Relaxed point defects in Se3In2 (R3m)

Each is one defect in a periodic cell, named by the atoms that it adds and removes. Nearby atoms may have rearranged, and its site needn't be the most stable one. Unless it was free, the lattice is the bulk crystal's, which may come from another functional.

One Se vacancy (In20Se29, charge +2), relaxed in r2SCAN+rVV10:
49
Lattice="10.0922 -3.496 0 -4.0369 2.3307 -9.7558 0 13.9841 0" pbc="T T T"
Se 4.08 9.37 -9.743
Se 2.135 12.735 -9.734
In 2.101 1.14 -8.518
In 0.045 4.608 -8.503
In 4.06 4.64 -8.499
In 2.056 8.036 -8.499
In -1.952 8.125 -8.483
In 6.076 8.083 -8.484
In -0.006 11.56 -8.529
In 6.118 1.455 -8.074
In 3.762 11.416 -8.057
In -1.675 14.917 -8.102
Se -2.022 3.389 -6.856
Se 2.052 3.434 -6.869
Se 4.134 -0.06 -6.831
Se 0.004 6.901 -6.849
Se 4.051 6.955 -6.846
Se -1.997 10.471 -6.842
Se 6.094 10.504 -6.84
Se 6.077 3.66 -6.662
Se 1.856 10.278 -6.661
Se 0.249 13.798 -6.705
In 3.995 0.074 -4.263
In 7.99 0.052 -4.283
In 1.961 3.588 -4.327
In -0.049 7.075 -4.306
In 3.978 7.066 -4.3
In 8.028 7.076 -4.291
In 6.009 10.594 -4.263
In -0.052 14.059 -4.187
In 6 3.581 -4.102
In 1.951 10.553 -4.12
Se -0.055 2.44 -3.085
Se 3.927 2.395 -3.053
Se 8.059 2.373 -3.068
Se 1.964 5.903 -3.093
Se 4.023 9.39 -3.052
Se 5.995 -1.079 -3.027
Se 6.002 5.967 -3.036
Se -0.107 9.374 -3.019
Se 8.009 9.408 -3.045
Se 1.992 12.91 -3.008
Se 6.094 3.421 -0.128
Se 0.052 6.94 -0.078
Se 4.093 6.929 -0.088
Se 4.004 -0.097 -0.009
Se 8.217 -0.095 -0.009
Se 1.982 3.403 -0.007
Se 2.034 10.542 -0.019

One Se vacancy (In20Se29, charge -2), relaxed in r2SCAN+rVV10:
49
Lattice="10.0922 -3.496 0 -4.0369 2.3307 -9.7558 0 13.9841 0" pbc="T T T"
Se -3.973 9.275 -9.749
Se 0.028 9.283 -9.736
Se 2.095 12.774 -9.749
In 0.02 4.548 -8.538
In 6.128 1.02 -8.403
In 2.086 1.098 -8.393
In 4.088 4.569 -8.436
In -1.974 8.07 -8.379
In 2.061 8.103 -8.413
In 6.123 8.132 -8.437
In 0.067 11.615 -8.39
In 4.167 11.624 -8.359
In -1.973 15.115 -8.377
Se 2.065 3.412 -6.803
Se 6.099 3.427 -6.753
Se -1.888 3.489 -6.828
Se 0.067 6.912 -6.785
Se 4.086 6.906 -6.812
Se -1.982 10.428 -6.75
Se 2.068 10.42 -6.76
Se 0.052 13.929 -6.751
Se 4.156 -0.095 -6.743
Se 6.103 10.378 -6.744
In 3.919 7.04 -4.29
In -0.037 7.138 -4.255
In 4.714 -0.373 -4.181
In 7.607 0.199 -4.207
In 1.954 3.406 -4.244
In 5.986 3.572 -4.197
In 7.929 7.209 -4.224
In 1.926 10.64 -4.219
In 5.662 10.875 -4.173
In -0.051 14.098 -4.192
Se 4.04 2.174 -3.167
Se 2.1 12.992 -3.168
Se -0.229 2.504 -3.14
Se 1.947 5.812 -3.103
Se -0.116 9.509 -3.055
Se 7.862 9.591 -3.116
Se 8.077 2.59 -2.992
Se 5.943 5.945 -3.045
Se 3.832 9.286 -3.024
Se 4.121 -0.128 -0.067
Se 2.03 3.463 -0.052
Se 0.092 13.899 -0.079
Se 8.13 -0.08 -0.029
Se 6.098 3.447 -0.029
Se 8.104 6.964 -0.005
Se 2.095 10.449 -0.004

One Se vacancy (In20Se29, charge +1, atomic moments summing to 0.6 μB), loosely relaxed in r2SCAN+rVV10:
49
Lattice="10.0922 -3.496 0 -4.0369 2.3307 -9.7558 0 13.9841 0" pbc="T T T"
In 2.137 1.122 -8.487
In 0.01 4.576 -8.471
In 4.045 4.64 -8.502
In 2.046 8.036 -8.497
In -1.959 8.134 -8.47
In 6.065 8.104 -8.461
In -0.012 11.564 -8.525
In 6.11 1.384 -8.185
In 3.794 11.443 -8.117
In -1.69 14.932 -8.127
Se 4.173 -0.096 -6.815
Se -2.059 3.359 -6.832
Se 2.054 3.42 -6.842
Se -0.006 6.888 -6.839
Se 4.041 6.949 -6.838
Se -2.001 10.471 -6.827
Se 6.096 10.494 -6.812
Se 6.071 3.606 -6.715
Se 1.871 10.284 -6.694
Se 0.249 13.798 -6.71
In 8.034 0.071 -4.259
In 1.971 3.576 -4.305
In -0.055 7.074 -4.302
In 3.989 7.084 -4.292
In 8.035 7.089 -4.28
In 6.014 10.593 -4.254
In 3.956 0.087 -4.25
In 6.009 3.589 -4.152
In -0.032 14.059 -4.185
In 1.956 10.569 -4.149
Se 1.969 5.91 -3.098
Se 6 -1.067 -3.047
Se -0.02 2.415 -3.04
Se 3.961 2.43 -3.038
Se 8.048 2.416 -3.046
Se 6.01 5.964 -3.044
Se -0.094 9.38 -3.031
Se 4.008 9.403 -3.043
Se 8.029 9.418 -3.031
Se 1.969 12.889 -2.96
Se 8.175 -0.057 -0.051
Se 6.06 3.416 -0.104
Se 4.084 6.932 -0.086
Se 0.043 6.956 -0.062
Se 4.05 -0.109 -0.01
Se 2.017 3.45 -0.026
Se 8.101 7.014 -0.006
Se 6.124 10.415 -0.002
Se 2.024 10.527 -0.021

One Se vacancy (In20Se29, charge -1, atomic moments summing to 0.6 μB), relaxed in r2SCAN+rVV10:
49
Lattice="10.0922 -3.496 0 -4.0369 2.3307 -9.7558 0 13.9841 0" pbc="T T T"
Se 0.031 9.281 -9.741
In 0.042 4.586 -8.492
In 6.096 1.041 -8.427
In 2.057 1.1 -8.395
In 4.083 4.577 -8.436
In -1.975 8.072 -8.391
In 2.065 8.112 -8.408
In 6.111 8.103 -8.441
In 0.061 11.606 -8.396
In 4.138 11.628 -8.401
In -1.99 15.11 -8.382
Se 4.121 -0.095 -6.767
Se 2.051 3.421 -6.795
Se 6.084 3.432 -6.774
Se -1.957 3.476 -6.796
Se 0.053 6.918 -6.777
Se 4.084 6.919 -6.798
Se -1.987 10.425 -6.761
Se 2.067 10.426 -6.765
Se 6.102 10.417 -6.76
Se 0.046 13.924 -6.754
In 3.949 7.084 -4.269
In 4.578 -0.304 -4.206
In 7.681 0.099 -4.221
In 1.949 3.451 -4.243
In 5.97 3.59 -4.227
In -0.064 7.086 -4.242
In 7.952 7.186 -4.23
In 1.938 10.599 -4.223
In 5.809 10.88 -4.212
In 0.005 14.088 -4.205
Se 4.031 2.201 -3.152
Se -0.2 2.471 -3.094
Se 1.965 5.845 -3.083
Se 7.928 9.573 -3.1
Se 2.127 12.951 -3.12
Se 8.013 2.486 -3.017
Se 5.963 5.94 -3.037
Se 3.931 9.376 -3.025
Se -0.107 9.462 -3.049
Se 0.08 13.911 -0.079
Se 4.093 -0.087 -0.026
Se 8.099 -0.077 -0.032
Se 2.043 3.444 -0.034
Se 6.104 3.459 -0.022
Se 0.055 6.935 -0.008
Se 8.113 6.962 -0.008
Se 2.079 10.448 0.001
Se 6.112 10.453 -0.011

One Se vacancy (In20Se29, charge -3, atomic moments summing to 0.6 μB), relaxed in r2SCAN+rVV10:
49
Lattice="10.0922 -3.496 0 -4.0369 2.3307 -9.7558 0 13.9841 0" pbc="T T T"
Se -3.987 9.258 -9.751
Se 0.031 9.264 -9.754
Se 2.11 12.751 -9.743
In 0.003 4.515 -8.58
In 6.116 8.14 -8.488
In 6.111 0.991 -8.354
In 2.112 1.057 -8.355
In 4.082 4.55 -8.412
In -1.975 8.057 -8.387
In 2.059 8.085 -8.417
In 0.07 11.599 -8.404
In -1.985 15.087 -8.403
In 4.17 11.607 -8.326
Se 2.054 3.402 -6.799
Se -1.867 3.451 -6.847
Se 0.056 6.893 -6.804
Se 4.081 6.89 -6.813
Se 6.124 10.318 -6.788
Se -1.973 10.407 -6.778
Se 2.058 10.401 -6.76
Se 0.044 13.908 -6.762
Se 4.15 -0.114 -6.683
Se 6.099 3.405 -6.738
In 3.934 7.089 -4.291
In -0.075 7.159 -4.28
In 7.968 7.2 -4.254
In 7.555 0.07 -4.224
In 1.922 3.497 -4.243
In 5.973 3.576 -4.183
In 1.978 10.649 -4.214
In 5.828 11.034 -4.189
In -0.077 14.091 -4.196
In 4.636 -0.232 -3.97
Se -0.199 2.494 -3.145
Se 1.92 5.899 -3.118
Se 5.967 5.971 -3.078
Se 3.926 9.351 -3.081
Se -0.084 9.506 -3.075
Se 7.901 9.519 -3.105
Se 2.023 12.991 -3.142
Se 3.959 2.415 -3.05
Se 8.07 2.546 -3.041
Se 4.147 -0.168 -0.084
Se 1.996 3.454 -0.053
Se 2.118 10.434 -0.05
Se 0.069 13.895 -0.072
Se 8.127 -0.098 -0.007
Se 6.102 3.426 -0.028
Se 8.08 6.96 -0.027

One In vacancy (In19Se30, charge -3), loosely relaxed in r2SCAN+rVV10:
49
Lattice="10.0922 -3.496 0 -4.0369 2.3307 -9.7558 0 13.9841 0" pbc="T T T"
Se 4.151 2.238 -9.751
Se 1.999 5.734 -9.724
Se -3.986 9.28 -9.739
Se 0.018 9.286 -9.736
Se -1.978 12.831 -9.738
In 6.201 1.023 -8.383
In 2.085 1.11 -8.438
In -0.079 4.504 -8.361
In 4.062 4.558 -8.439
In -1.987 8.041 -8.394
In 2.032 8.058 -8.415
In 6.11 8.12 -8.422
In 0.034 11.631 -8.407
In 4.102 11.608 -8.418
In -1.964 15.238 -8.374
Se 4.05 -0.086 -6.78
Se -2.002 3.428 -6.763
Se 2.072 3.415 -6.78
Se 6.082 3.436 -6.758
Se 4.082 6.92 -6.796
Se -1.973 10.407 -6.768
Se 2.053 10.41 -6.784
Se 6.081 10.401 -6.779
Se 0.049 13.917 -6.773
Se 0.036 6.913 -6.744
In 3.948 7.09 -4.268
In 1.954 10.609 -4.25
In 4.136 0.025 -4.211
In 1.863 3.484 -4.22
In 6.097 3.502 -4.203
In -0.193 6.985 -4.196
In 8.011 7.083 -4.236
In 6.024 10.709 -4.239
In -0.04 14.228 -4.228
Se 6.23 -0.979 -3.224
Se -0.249 2.546 -3.208
Se 3.985 2.411 -3.088
Se 1.954 5.895 -3.095
Se 5.965 5.93 -3.079
Se -0.042 9.413 -3.071
Se 3.99 9.432 -3.086
Se 8.035 9.423 -3.1
Se 1.979 12.94 -3.09
Se 7.993 2.417 -2.942
Se 4.133 -0.077 -0.076
Se 2.064 3.468 -0.072
Se 0.016 13.905 -0.088
Se 8.086 6.927 0.001
Se 6.099 10.423 -0.021

One In vacancy (In19Se30, charge -2, atomic moments summing to 0.6 μB), loosely relaxed in r2SCAN+rVV10:
49
Lattice="10.0922 -3.496 0 -4.0369 2.3307 -9.7558 0 13.9841 0" pbc="T T T"
Se 4.087 9.243 -9.752
Se -1.999 5.713 -9.71
Se -3.948 9.244 -9.73
Se 0.034 9.226 -9.743
Se -3.945 16.277 -9.714
In 2.118 1.077 -8.514
In 4.087 4.546 -8.476
In 0.065 11.57 -8.454
In 0.013 4.483 -8.36
In 2.069 8.042 -8.404
In 6.128 8.084 -8.408
In 4.134 11.563 -8.385
In -1.96 8.026 -8.345
In -1.897 15.127 -8.341
In 6.124 1.063 -8.249
Se 2.137 3.402 -6.847
Se 4.091 6.897 -6.788
Se -1.953 10.396 -6.757
Se 2.074 10.4 -6.774
Se 0.119 13.844 -6.836
Se 4.052 -0.089 -6.747
Se -1.871 3.343 -6.657
Se 6.077 3.428 -6.705
Se 0.062 6.885 -6.733
Se 6.121 10.375 -6.749
In 1.866 3.574 -4.307
In 3.919 7.134 -4.261
In -0.089 14.208 -4.312
In 4.098 0.066 -4.173
In -0.224 7.024 -4.187
In 7.997 7.108 -4.223
In 1.92 10.66 -4.241
In 5.995 10.721 -4.214
In 6.036 3.552 -4.14
Se -0.529 2.726 -3.818
Se 6.179 -0.965 -3.181
Se 3.885 2.453 -3.057
Se 1.926 5.915 -3.085
Se 5.939 5.989 -3.053
Se -0.059 9.443 -3.054
Se 3.95 9.475 -3.067
Se 8.038 9.461 -3.077
Se 1.911 13.018 -3.071
Se 7.958 2.471 -2.911
Se 4.127 -0.1 -0.078
Se 8.225 -0.118 -0.031
Se 6.055 3.406 -0.002
Se 6.159 10.374 -0.039
Se 2.07 10.455 0

One interstitial Se atom (In20Se31, charge -2), loosely relaxed in r2SCAN+rVV10:
51
Lattice="10.0922 -3.496 0 -4.0369 2.3307 -9.7558 0 13.9841 0" pbc="T T T"
Se -0.014 2.189 -9.724
Se -1.995 12.752 -9.696
Se -3.876 16.243 -9.7
Se 1.978 12.753 -9.641
In -1.88 8.118 -8.913
In 4.139 4.535 -8.633
In 6.134 1.125 -8.518
In 0.078 4.545 -8.49
In 2.017 7.994 -8.539
In 2.035 1.12 -8.395
In 6.279 7.796 -8.44
In -0.058 11.439 -8.321
In 4.086 11.702 -8.338
In -2.019 15.002 -8.2
Se 6.115 3.401 -6.994
Se 0.055 6.858 -6.955
Se 4.12 6.887 -7
Se -1.918 9.929 -7.031
Se 2.109 3.447 -6.887
Se 4.052 0.027 -6.809
Se -1.957 3.448 -6.79
Se 2.051 10.328 -6.816
Se 5.911 10.537 -6.749
Se 0.008 13.819 -6.629
Se 7.066 8.214 -4.889
In 6.064 3.625 -4.473
In 2.036 3.767 -4.353
In -0.009 7.202 -4.429
In 4.524 7.301 -4.445
In 3.904 0.141 -4.283
In 8.045 0.129 -4.261
In 1.934 10.627 -4.291
In 6.108 10.566 -4.075
In -0.206 14.107 -4.078
Se 2.149 6.166 -3.4
Se 4.014 2.488 -3.204
Se 8.076 2.512 -3.216
Se 5.954 -0.909 -3.1
Se 0.067 2.615 -3.117
Se -0.019 9.44 -3.067
Se 3.928 9.499 -3.049
Se 1.944 12.927 -3.047
Se 5.723 5.591 -2.84
In 7.832 7.382 -2.595
Se 8.058 10.274 -2.276
Se -0.005 6.879 -0.359
Se 4.287 7.021 -0.263
Se 2.126 3.372 -0.191
Se 6.12 3.366 -0.161
Se 8.097 -0.146 -0.135
Se 8.161 6.977 -0.007

One interstitial Se atom (In20Se31, charge -1, atomic moments summing to 0.7 μB), loosely relaxed in r2SCAN+rVV10:
51
Lattice="10.0922 -3.496 0 -4.0369 2.3307 -9.7558 0 13.9841 0" pbc="T T T"
Se 4.084 9.313 -9.741
Se -1.989 12.777 -9.746
Se 1.98 12.759 -9.668
Se -3.944 16.25 -9.74
In -1.961 8.058 -8.769
In 4.107 4.548 -8.604
In 6.118 1.13 -8.533
In 0.055 4.559 -8.513
In 6.223 7.883 -8.503
In 1.97 8.02 -8.472
In 2.033 1.134 -8.416
In -0.049 11.525 -8.321
In 4.068 11.716 -8.325
In -2.008 15.039 -8.29
Se 6.102 3.421 -6.956
Se 4.125 6.908 -6.983
Se 2.078 3.458 -6.894
Se -0.017 6.889 -6.923
Se -1.968 10.099 -6.939
Se 4.054 0.032 -6.809
Se -1.978 3.447 -6.831
Se 2.043 10.354 -6.803
Se 5.959 10.506 -6.788
Se 0.01 13.863 -6.674
Se 7.275 8.143 -4.953
In 4.562 7.278 -4.465
In 6.073 3.6 -4.422
In 2.032 3.739 -4.354
In 0.011 7.156 -4.388
In 3.906 0.137 -4.28
In 8.05 0.117 -4.297
In 1.978 10.595 -4.275
In 6.105 10.628 -4.171
In -0.174 14.092 -4.119
Se 2.177 6.131 -3.396
Se 4.012 2.479 -3.181
Se 8.083 2.477 -3.187
Se 5.968 -0.92 -3.105
Se 0.049 2.584 -3.127
Se 4.021 9.471 -3.078
Se 1.947 12.907 -3.054
Se 0.068 9.376 -3.001
Se 5.747 5.618 -2.819
In 7.913 7.252 -2.608
Se 8.025 10.146 -2.387
Se 0.006 6.873 -0.29
Se 2.099 3.372 -0.196
Se 8.091 -0.118 -0.134
Se 6.109 3.415 -0.128
Se 4.168 7.009 -0.147
Se 4.031 -0.118 -0.015

One interstitial In atom (In21Se30, charge +3), loosely relaxed in r2SCAN+rVV10:
51
Lattice="10.0922 -3.496 0 -4.0369 2.3307 -9.7558 0 13.9841 0" pbc="T T T"
Se 0.075 9.333 -9.739
Se 2.062 12.766 -9.714
In 4.042 4.61 -8.618
In 6.082 1.071 -8.485
In -0.002 4.583 -8.5
In -1.982 15.122 -8.543
In 6.289 7.993 -8.372
In -2.178 7.903 -8.26
In 2.022 8.013 -8.338
In 4.126 11.636 -8.279
In 0.061 11.643 -8.247
In 2.061 1.321 -8.129
Se -2.01 3.42 -6.851
Se 4.15 6.922 -6.941
Se 6.149 10.372 -6.896
Se 5.927 3.37 -6.761
Se -0.03 6.914 -6.804
Se -1.894 10.298 -6.813
Se 4.042 -0.044 -6.732
Se 2.03 3.612 -6.737
Se 2.097 10.392 -6.716
Se 0.025 13.96 -6.723
In 3.911 7.074 -4.431
In 5.986 10.653 -4.395
In 8.029 0.078 -4.311
In 8.086 7.037 -4.309
In -0.06 7.088 -4.252
In 3.986 0.084 -4.177
In 6.007 3.478 -4.225
In 1.96 3.597 -4.183
In 1.9 10.622 -4.187
In 0.061 14.129 -4.182
Se 5.975 5.972 -3.195
Se 4.049 9.378 -3.158
Se 7.978 9.399 -3.191
Se 6.033 -1.101 -3.055
Se 1.991 5.976 -3.051
Se 3.972 2.426 -2.98
Se 8.042 2.394 -3.034
Se -0.079 2.453 -2.997
Se -0.07 9.403 -2.981
Se 1.983 12.904 -2.924
In 6.066 8.164 -1.259
Se 2.035 3.454 -0.071
Se 6.043 3.482 -0.095
Se 0.115 6.917 -0.063
Se -0.02 13.911 -0.064
Se 4.156 -0.096 -0.011
Se 8.048 -0.108 -0.013
Se 8.039 6.986 -0.006
Se 2.116 10.403 -0.018

One interstitial In atom (In21Se30, charge +1), relaxed in r2SCAN+rVV10:
51
Lattice="10.0922 -3.496 0 -4.0369 2.3307 -9.7558 0 13.9841 0" pbc="T T T"
Se -2.026 12.704 -9.75
Se 0.057 9.244 -9.703
Se 2.087 12.733 -9.749
Se 2.004 5.745 -9.609
Se 6.074 5.766 -9.607
Se 4.082 9.309 -9.628
In 6.067 1.069 -8.56
In -1.975 15.048 -8.511
In 2.048 1.066 -8.426
In -0.079 4.467 -8.366
In 0.036 11.598 -8.432
In -1.901 8.02 -8.312
In 4.069 11.671 -8.255
In 4.038 4.509 -8.221
In 2.025 8.113 -8.245
In 6.119 8.115 -8.221
Se -2.066 3.329 -6.874
Se 4.078 -0.014 -6.752
Se 6.115 3.366 -6.781
Se 0.019 13.907 -6.799
Se 1.998 3.371 -6.705
Se 0.049 6.84 -6.73
Se 4.054 6.915 -6.69
Se -1.95 10.384 -6.742
Se 2.009 10.429 -6.715
Se 6.091 10.437 -6.711
In 8.063 0.035 -4.341
In 5.975 3.621 -4.277
In -0.039 14.096 -4.266
In 4.02 0.151 -4.204
In 1.969 3.61 -4.167
In 0.001 7.155 -4.229
In 3.924 7.159 -4.161
In 8.028 7.161 -4.231
In 6.007 10.586 -4.174
In 2.058 10.687 -4.187
Se 8.037 2.397 -3.167
Se 5.999 5.961 -3.057
Se 6.036 -1.037 -3.034
Se -0.058 2.415 -3.014
Se 4.024 2.483 -2.975
Se -0.001 9.512 -3.047
Se 8.053 9.452 -2.992
Se 1.982 13.011 -2.997
Se 1.937 5.946 -2.946
Se 3.994 9.463 -2.925
In 8.061 4.586 -1.313
Se 4.099 -0.1 -0.058
Se 8.071 -0.016 -0.007
Se 2.058 3.451 -0.032
Se -0.007 13.871 -0.044

One interstitial In atom (In21Se30, charge +2, atomic moments summing to 0.7 μB), relaxed in r2SCAN+rVV10:
51
Lattice="10.0922 -3.496 0 -4.0369 2.3307 -9.7558 0 13.9841 0" pbc="T T T"
Se 2.111 12.72 -9.751
Se 6.039 5.794 -9.651
Se 0.072 9.235 -9.715
Se 2.049 5.785 -9.632
Se 4.076 9.272 -9.634
In 6.066 1.078 -8.559
In 0.037 11.609 -8.465
In -1.979 15.051 -8.483
In 2.044 1.069 -8.45
In -0.101 4.448 -8.32
In -1.856 8.009 -8.325
In 4.041 4.505 -8.24
In 2.039 8.122 -8.208
In 6.135 8.124 -8.216
In 4.074 11.724 -8.197
Se -2.09 3.35 -6.814
Se 6.145 3.394 -6.831
Se -1.936 10.375 -6.79
Se 0.019 13.906 -6.812
Se 4.067 0.036 -6.734
Se 1.988 3.39 -6.736
Se 0.071 6.822 -6.743
Se 4.083 6.903 -6.67
Se 6.077 10.445 -6.708
Se 2.03 10.451 -6.706
In 8.041 0.018 -4.277
In 5.957 3.614 -4.322
In 8.014 7.16 -4.283
In -0.041 14.088 -4.276
In 4 0.134 -4.183
In 1.956 3.612 -4.19
In 0.003 7.107 -4.241
In 6.002 10.586 -4.162
In 2.067 10.666 -4.171
In 3.919 7.151 -4.144
Se 8.015 2.438 -3.15
Se 6.027 5.932 -3.07
Se -0.041 9.468 -3.092
Se 6.015 -1.045 -2.997
Se -0.053 2.412 -3.011
Se 4.012 2.489 -3
Se 8.053 9.431 -3.01
Se 1.962 12.982 -2.987
Se 1.939 5.931 -2.938
Se 3.997 9.448 -2.904
In 8.067 4.624 -1.257
Se 4.085 -0.074 -0.049
Se 8.075 -0.015 -0.027
Se 2.089 3.438 -0.028
Se 2.004 10.389 -0.007
Se 10.079 10.371 -0.019

Se in place of one In atom (In19Se31, charge +1), loosely relaxed in r2SCAN+rVV10:
50
Lattice="10.0922 -3.496 0 -4.0369 2.3307 -9.7558 0 13.9841 0" pbc="T T T"
Se 0.188 2.203 -9.743
Se 3.943 2.208 -9.747
Se 2.058 12.926 -9.74
In -1.972 8.089 -8.457
In 6.086 8.076 -8.464
Se 2.07 1.083 -8.422
In 6.106 1.078 -8.406
In 0.054 4.622 -8.381
In 4.047 4.621 -8.365
In 2.055 8.093 -8.446
In 0.006 11.583 -8.358
In 4.125 11.58 -8.383
In -1.972 15.045 -8.412
Se 4.114 -0.1 -6.788
Se -1.963 3.407 -6.811
Se 6.081 3.408 -6.813
Se 0.028 6.952 -6.792
Se 4.074 6.952 -6.787
Se -2.007 10.391 -6.789
Se 2.062 10.43 -6.797
Se 6.108 10.387 -6.793
Se -0.004 13.892 -6.753
Se 2.042 3.47 -6.746
In 3.978 0.094 -4.254
In 8.029 0.084 -4.275
In 5.989 3.57 -4.271
In -0.051 7.091 -4.251
In 8.01 7.077 -4.251
In 1.97 10.584 -4.25
In 6.006 10.572 -4.261
In 1.962 3.602 -4.207
In 3.981 7.091 -4.246
In -0.055 14.08 -4.219
Se 6.01 -1.075 -3.072
Se 8.017 2.415 -3.064
Se 5.993 5.9 -3.053
Se -0.068 2.431 -3.017
Se 3.985 2.414 -3.027
Se 1.965 5.942 -3.019
Se -0.053 9.427 -3.043
Se 3.994 9.426 -3.034
Se 8.013 9.406 -3.031
Se 1.975 12.915 -3.025
Se 2.052 3.406 -0.037
Se 6.087 3.431 -0.024
Se 0.004 6.892 -0.034
Se 4.095 6.988 -0.032
Se 8.093 6.981 -0.036
Se 2.075 10.42 -0.032
Se 0.08 13.925 -0.027

In in place of one Se atom (In21Se29, charge +1), loosely relaxed in r2SCAN+rVV10:
50
Lattice="10.0922 -3.496 0 -4.0369 2.3307 -9.7558 0 13.9841 0" pbc="T T T"
Se 3.87 2.331 -9.753
Se 4.035 9.235 -9.752
Se 6.028 5.72 -9.67
Se 0.009 9.186 -9.709
Se 2.061 12.726 -9.727
Se -3.977 16.273 -9.735
In -0.171 4.467 -9.427
In -1.975 14.896 -8.714
In 5.911 1.173 -8.618
In 2.026 8.046 -8.389
In 6.043 8.057 -8.4
In 0.046 11.53 -8.41
In 4.05 11.529 -8.376
In 2.006 1.037 -8.324
In 3.998 4.578 -8.3
In -2.016 8.101 -8.31
Se 4.132 -0.08 -6.794
In -0.691 4.244 -6.772
Se 6.134 10.432 -6.842
Se -0.077 13.997 -6.817
Se 6.111 3.28 -6.737
Se 4.024 6.891 -6.748
Se -2.008 10.437 -6.744
Se 2.024 10.385 -6.744
Se 2.018 3.354 -6.582
Se -0.023 6.931 -6.589
In 8.152 0.223 -4.321
In 6.028 10.587 -4.302
In -0.092 14.138 -4.256
In 4.035 0.076 -4.248
In 6.071 3.574 -4.184
In 3.938 7.09 -4.211
In 8.006 7.093 -4.206
In 1.942 10.577 -4.21
In 1.952 3.561 -4.035
In -0.109 7.159 -4.045
Se 6.119 -1.047 -3.161
Se 4.014 9.451 -3.058
Se 1.951 12.954 -3.11
Se 4.045 2.39 -3.004
Se 5.974 5.927 -3.034
Se 8.014 9.436 -3.039
Se -0.074 2.377 -2.904
Se 1.958 5.957 -2.946
Se -0.072 9.519 -2.918
Se 7.999 2.481 -2.828
Se 4.11 -0.38 -0.3
Se 1.768 3.619 -0.218
Se 6.107 3.434 -0.064
Se 2.039 10.236 -0.101

In in place of one Se atom (In21Se29, charge +3), loosely relaxed in r2SCAN+rVV10:
50
Lattice="10.0922 -3.496 0 -4.0369 2.3307 -9.7558 0 13.9841 0" pbc="T T T"
Se 4.065 9.417 -9.664
Se 2.201 12.722 -9.693
In 0.06 4.619 -8.568
In -0.001 11.574 -8.577
In 2.117 1.169 -8.523
In 4.071 4.632 -8.52
In -1.964 8.141 -8.546
In 6.058 8.072 -8.464
In 1.985 7.998 -8.395
In 6.134 1.461 -8.093
In -1.68 14.995 -8.076
In 3.718 11.453 -7.822
Se -2.017 3.421 -6.864
Se 2.045 3.458 -6.895
Se -1.99 10.487 -6.908
Se 4.129 -0.008 -6.766
Se -0.049 6.89 -6.849
Se 4.04 6.965 -6.844
Se 6.091 10.514 -6.762
Se 0.263 13.804 -6.783
Se 6.078 3.679 -6.694
Se 1.778 10.262 -6.602
In 8.041 7.038 -4.363
In 8.003 0.071 -4.283
In 1.984 3.618 -4.349
In -0.036 7.072 -4.302
In 3.993 7.099 -4.293
In 0.011 14.124 -4.285
In 4.052 0.139 -4.206
In 5.956 10.659 -4.204
In 6.013 3.608 -4.131
In 1.951 10.542 -4.065
Se 8.063 9.418 -3.176
Se 8.058 2.391 -3.072
Se -0.03 2.452 -3.106
Se 1.982 5.924 -3.096
Se 6.027 5.999 -3.056
Se 6.03 -1.038 -2.963
Se 3.94 2.461 -3.029
Se -0.129 9.378 -3.011
Se 4.025 9.401 -2.99
Se 2.002 12.94 -3.042
In 9.731 9.397 -0.635
Se 6.118 3.455 -0.138
Se 4.129 6.938 -0.105
Se 0.043 6.968 -0.112
Se 4.017 -0.101 -0.036
Se 8.242 -0.107 -0.031
Se 1.987 3.414 -0.045
Se 1.969 10.634 -0.02

In in place of one Se atom (In21Se29, charge +5), loosely relaxed in r2SCAN+rVV10:
50
Lattice="10.0922 -3.496 0 -4.0369 2.3307 -9.7558 0 13.9841 0" pbc="T T T"
Se 2.187 12.77 -9.689
Se -2.156 13.009 -9.716
Se 4.053 9.52 -9.578
In -2.042 8.181 -8.681
In 2.076 1.229 -8.58
In 0.033 4.622 -8.573
In 4.044 4.617 -8.544
In 0.24 11.495 -8.364
In 5.999 8.063 -8.298
In 1.795 7.844 -8.231
In 6.132 1.528 -8.07
In -1.714 15.071 -8.021
In 3.876 11.641 -7.876
Se -1.939 10.513 -6.986
Se 2.018 3.486 -6.909
Se -2.053 3.472 -6.829
Se -0.208 6.872 -6.777
Se 3.972 6.959 -6.801
Se 0.25 13.832 -6.804
Se 4.112 0.08 -6.724
Se 6.063 3.77 -6.721
Se 2.006 10.25 -6.67
Se 6.135 10.522 -6.667
In 7.934 7.129 -4.47
In 2.002 3.615 -4.358
In -0.011 14.199 -4.312
In 7.993 0.103 -4.238
In 4.103 0.185 -4.15
In 6.015 3.661 -4.157
In -0.031 6.915 -4.247
In 3.974 7.144 -4.239
In 2.081 10.631 -4.167
In 5.944 10.696 -4.101
Se -0.093 9.472 -3.278
Se -0.023 2.491 -3.092
Se 8.149 9.407 -3.1
Se 8.008 2.428 -3.005
Se 3.959 2.505 -3.009
Se 2.004 5.911 -3.035
Se 6.046 6.053 -3.048
Se 1.937 12.97 -3.039
Se 6.036 -1.008 -2.878
Se 4.007 9.433 -2.908
In -0.145 11.388 -1.403
Se 1.974 3.435 -0.061
Se 6.1 3.484 -0.133
Se 4.173 6.948 -0.057
Se -0.036 7.08 -0.129
Se 3.946 -0.072 -0.045
Se 8.248 -0.104 -0.041
